Relaxed structures from a DFT study of C on Al's site next to C on O's site in Al2O3 (R-3c)

They can include metastable forms, forms that only their symmetry keeps from distorting, and reference structures, such as a clean host or a free molecule. Many lattices were held, and may come from another functional. Learned potentials proposed many of the starting structures, and made any amorphous part.

A supercell with the defect (31 Al, 2 C and 47 O atoms, charge +3), relaxed in r2SCAN:
80
Lattice="4.7596 8.2438 0 9.5191 0 0 4.7596 -2.7479 -8.6642" pbc="T T T"
Al 9.574 -0.006 -8.45
Al 14.221 0.088 -8.473
Al 16.678 4.142 -8.453
Al 11.88 4.087 -8.411
O 10.433 -1.381 -7.574
O 7.736 -0.09 -7.646
O 12.617 -0.103 -7.583
O 10.225 1.486 -7.575
O 14.998 1.509 -7.59
O 8.078 2.788 -7.582
O 12.816 2.751 -7.564
O 10.257 4.043 -7.565
O 15.043 3.992 -7.586
O 17.41 5.631 -7.582
O 5.737 -1.222 -7.548
O 12.637 5.635 -7.441
Al 7.138 1.466 -6.782
Al 11.882 1.371 -6.743
Al 14.39 5.431 -6.74
Al 9.518 5.505 -6.737
C 6.763 -0.655 -6.644
Al 11.912 -1.359 -6.269
Al 9.529 2.749 -6.26
Al 14.261 2.702 -6.254
C 7.42 -1.904 -6.168
O 8.637 -1.615 -5.503
O 11.267 5.516 -5.55
O 4.102 -1.499 -5.422
O 11.134 0.088 -5.414
O 8.528 1.326 -5.44
O 13.352 1.324 -5.414
O 6.413 2.548 -5.399
O 11.169 2.617 -5.409
O 13.608 4.179 -5.389
O 8.852 4.27 -5.397
O 15.739 5.504 -5.41
Al 9.478 0 -4.573
Al 7.148 4.131 -4.576
Al 4.613 -0.022 -4.476
Al 11.961 4.054 -4.545
Al 11.849 1.362 -4.09
Al 7.195 1.473 -3.996
Al 14.295 5.421 -4.046
Al 9.452 5.493 -4.007
O 8.009 -0.01 -3.322
O 5.505 1.217 -3.31
O 10.207 1.256 -3.254
O 10.465 4.153 -3.299
O 10.252 6.985 -3.302
O 14.954 6.978 -3.287
O 3.262 -0.003 -3.217
O 12.626 2.829 -3.242
O 7.907 2.916 -3.246
O 5.705 4.084 -3.244
O 7.83 5.409 -3.236
O 12.648 5.363 -3.249
Al 4.761 2.728 -2.421
Al 9.549 2.778 -2.422
Al 7.089 6.874 -2.393
Al 11.902 6.858 -2.426
Al 4.771 -0.018 -1.883
Al 9.499 0.014 -1.923
Al 7.133 4.135 -1.907
Al 11.915 4.146 -1.924
O 1.635 -0.101 -1.055
O 6.423 -0.107 -1.096
O 4.044 1.474 -1.076
O 8.803 1.503 -1.074
O 6.224 2.73 -1.1
O 10.961 2.776 -1.124
O 4.029 3.985 -1.062
O 8.793 4.047 -1.097
O 6.393 5.621 -1.08
O 11.17 5.624 -1.105
O 13.356 6.88 -1.101
O 8.581 6.902 -1.037
Al 2.37 1.407 -0.371
Al 7.153 1.373 -0.245
Al 4.745 5.499 -0.25
Al 9.53 5.526 -0.238

A supercell with the defect (31 Al, 2 C and 47 O atoms, charge +3), relaxed in HSE06:
80
Lattice="4.7596 8.2438 0 9.5191 0 0 4.7596 -2.7479 -8.6642" pbc="T T T"
Al 9.577 -0.007 -8.452
Al 14.22 0.09 -8.471
Al 16.679 4.141 -8.45
Al 11.878 4.086 -8.409
O 10.434 -1.382 -7.575
O 7.729 -0.098 -7.649
O 12.617 -0.103 -7.583
O 10.224 1.485 -7.576
O 14.997 1.511 -7.59
O 8.077 2.784 -7.581
O 12.815 2.752 -7.563
O 10.255 4.042 -7.566
O 15.044 3.992 -7.585
O 17.413 5.632 -7.58
O 5.746 -1.217 -7.547
O 12.636 5.637 -7.421
Al 7.135 1.46 -6.78
C 6.77 -0.66 -6.662
Al 11.88 1.371 -6.743
Al 14.395 5.43 -6.737
Al 9.523 5.506 -6.735
Al 11.914 -1.359 -6.268
Al 9.527 2.748 -6.259
Al 14.261 2.701 -6.251
C 7.427 -1.913 -6.184
O 11.27 5.519 -5.557
O 8.632 -1.62 -5.509
O 4.102 -1.499 -5.42
O 11.133 0.087 -5.414
O 8.528 1.325 -5.439
O 13.351 1.322 -5.413
O 6.414 2.546 -5.398
O 11.168 2.617 -5.41
O 13.61 4.177 -5.386
O 8.851 4.27 -5.396
O 15.741 5.504 -5.409
Al 9.477 -0.001 -4.574
Al 7.148 4.13 -4.577
Al 11.96 4.057 -4.55
Al 4.61 -0.022 -4.474
Al 11.847 1.364 -4.09
Al 7.195 1.473 -3.994
Al 14.293 5.421 -4.044
Al 9.451 5.494 -4.004
O 8.009 -0.009 -3.32
O 5.504 1.216 -3.31
O 10.207 1.256 -3.253
O 10.465 4.156 -3.3
O 10.249 6.986 -3.3
O 14.952 6.978 -3.287
O 3.26 -0.002 -3.216
O 12.624 2.83 -3.243
O 7.906 2.917 -3.246
O 5.706 4.084 -3.243
O 7.829 5.41 -3.235
O 12.647 5.363 -3.248
Al 4.76 2.728 -2.424
Al 9.549 2.78 -2.424
Al 7.087 6.874 -2.394
Al 11.901 6.859 -2.426
Al 4.771 -0.019 -1.88
Al 9.497 0.015 -1.922
Al 7.132 4.135 -1.905
Al 11.915 4.149 -1.925
O 1.635 -0.1 -1.054
O 6.424 -0.107 -1.095
O 4.043 1.474 -1.077
O 8.804 1.505 -1.073
O 6.224 2.729 -1.1
O 10.959 2.78 -1.129
O 4.029 3.984 -1.063
O 8.792 4.048 -1.096
O 6.392 5.622 -1.081
O 11.17 5.625 -1.104
O 13.356 6.88 -1.1
O 8.579 6.905 -1.033
Al 2.367 1.413 -0.386
Al 4.744 5.498 -0.251
Al 7.154 1.372 -0.245
Al 9.53 5.527 -0.238

A supercell with the defect (31 Al, 2 C and 47 O atoms, charge +3), relaxed in PBEsol:
80
Lattice="4.7596 8.2438 0 9.5191 0 0 4.7596 -2.7479 -8.6642" pbc="T T T"
Al 14.221 0.088 -8.473
Al 16.678 4.142 -8.45
Al 9.572 -0.007 -8.445
Al 11.88 4.089 -8.41
O 10.432 -1.381 -7.573
O 7.726 -0.092 -7.637
O 12.616 -0.104 -7.585
O 10.222 1.487 -7.574
O 14.996 1.51 -7.59
O 8.079 2.789 -7.58
O 12.817 2.752 -7.567
O 10.256 4.041 -7.565
O 15.042 3.989 -7.585
O 17.409 5.632 -7.581
O 5.737 -1.22 -7.541
O 12.63 5.643 -7.438
Al 7.132 1.469 -6.778
Al 11.881 1.371 -6.746
Al 14.387 5.432 -6.742
Al 9.521 5.505 -6.739
C 6.757 -0.656 -6.648
Al 11.915 -1.359 -6.266
Al 9.527 2.747 -6.255
Al 14.26 2.706 -6.254
C 7.416 -1.903 -6.164
O 8.63 -1.611 -5.501
O 11.259 5.519 -5.547
O 4.104 -1.501 -5.424
O 11.135 0.089 -5.415
O 8.526 1.326 -5.44
O 13.352 1.326 -5.417
O 6.41 2.553 -5.397
O 11.17 2.616 -5.41
O 13.606 4.185 -5.391
O 8.853 4.27 -5.397
O 15.737 5.508 -5.408
Al 9.478 -0.004 -4.579
Al 7.149 4.131 -4.579
Al 4.635 -0.019 -4.493
Al 11.959 4.054 -4.546
Al 11.854 1.358 -4.088
Al 7.195 1.469 -3.997
Al 14.295 5.423 -4.044
Al 9.458 5.495 -4.009
O 8.012 -0.012 -3.32
O 5.506 1.219 -3.307
O 10.208 1.254 -3.256
O 10.469 4.152 -3.298
O 10.258 6.988 -3.305
O 14.955 6.98 -3.288
O 3.272 -0.004 -3.22
O 12.625 2.828 -3.239
O 7.907 2.918 -3.248
O 5.707 4.084 -3.244
O 7.83 5.409 -3.239
O 12.647 5.361 -3.248
Al 4.762 2.728 -2.422
Al 9.55 2.777 -2.426
Al 7.092 6.874 -2.398
Al 11.904 6.856 -2.425
Al 4.772 -0.018 -1.889
Al 9.498 0.014 -1.925
Al 7.133 4.135 -1.906
Al 11.915 4.144 -1.92
O 1.633 -0.105 -1.055
O 6.425 -0.109 -1.097
O 4.046 1.474 -1.073
O 8.805 1.504 -1.074
O 6.223 2.73 -1.1
O 10.959 2.775 -1.121
O 4.028 3.981 -1.058
O 8.795 4.048 -1.102
O 6.394 5.621 -1.082
O 11.17 5.624 -1.104
O 13.356 6.879 -1.101
O 8.579 6.905 -1.038
Al 2.371 1.402 -0.375
Al 4.746 5.499 -0.251
Al 7.152 1.373 -0.248
Al 9.529 5.526 -0.243

A supercell with the defect (31 Al, 2 C and 47 O atoms, charge +3), relaxed in RPBE:
80
Lattice="4.7596 8.2438 0 9.5191 0 0 4.7596 -2.7479 -8.6642" pbc="T T T"
Al 14.22 0.088 -8.474
Al 16.677 4.142 -8.451
Al 9.571 -0.006 -8.445
Al 11.879 4.091 -8.411
O 10.426 -1.38 -7.571
O 7.731 -0.084 -7.634
O 12.617 -0.101 -7.586
O 10.224 1.484 -7.574
O 14.997 1.507 -7.59
O 8.074 2.79 -7.58
O 12.812 2.754 -7.567
O 10.258 4.046 -7.565
O 15.043 3.994 -7.585
O 17.409 5.629 -7.583
O 5.727 -1.221 -7.538
O 12.63 5.643 -7.443
Al 7.132 1.469 -6.778
Al 11.881 1.372 -6.747
Al 14.384 5.433 -6.742
Al 9.518 5.505 -6.741
C 6.748 -0.647 -6.632
Al 11.915 -1.359 -6.266
Al 9.526 2.746 -6.255
Al 14.26 2.706 -6.255
C 7.411 -1.895 -6.154
O 8.631 -1.603 -5.495
O 11.256 5.519 -5.537
O 4.103 -1.497 -5.427
O 11.133 0.085 -5.415
O 8.529 1.324 -5.441
O 13.359 1.324 -5.42
O 6.409 2.553 -5.398
O 11.168 2.619 -5.41
O 13.605 4.182 -5.391
O 8.85 4.266 -5.398
O 15.741 5.507 -5.409
Al 9.479 -0.004 -4.578
Al 7.15 4.13 -4.581
Al 4.641 -0.019 -4.497
Al 11.961 4.051 -4.543
Al 11.855 1.356 -4.089
Al 7.196 1.468 -4
Al 14.297 5.422 -4.043
Al 9.46 5.494 -4.012
O 8.008 -0.015 -3.325
O 5.51 1.22 -3.311
O 10.211 1.256 -3.256
O 10.466 4.151 -3.298
O 10.266 6.985 -3.313
O 14.958 6.976 -3.287
O 3.271 -0.005 -3.222
O 12.629 2.822 -3.239
O 7.91 2.913 -3.249
O 5.705 4.082 -3.244
O 7.834 5.412 -3.24
O 12.651 5.362 -3.246
Al 4.763 2.726 -2.421
Al 9.551 2.776 -2.426
Al 7.093 6.874 -2.398
Al 11.905 6.856 -2.426
Al 4.771 -0.018 -1.891
Al 9.5 0.014 -1.925
Al 7.134 4.135 -1.907
Al 11.916 4.143 -1.919
O 1.632 -0.1 -1.053
O 6.422 -0.105 -1.099
O 4.044 1.47 -1.072
O 8.802 1.5 -1.075
O 6.227 2.73 -1.101
O 10.963 2.773 -1.119
O 4.027 3.985 -1.058
O 8.793 4.051 -1.102
O 6.392 5.618 -1.082
O 11.168 5.621 -1.105
O 13.36 6.879 -1.101
O 8.583 6.905 -1.04
Al 2.372 1.402 -0.364
Al 4.746 5.499 -0.251
Al 7.152 1.372 -0.248
Al 9.528 5.527 -0.243
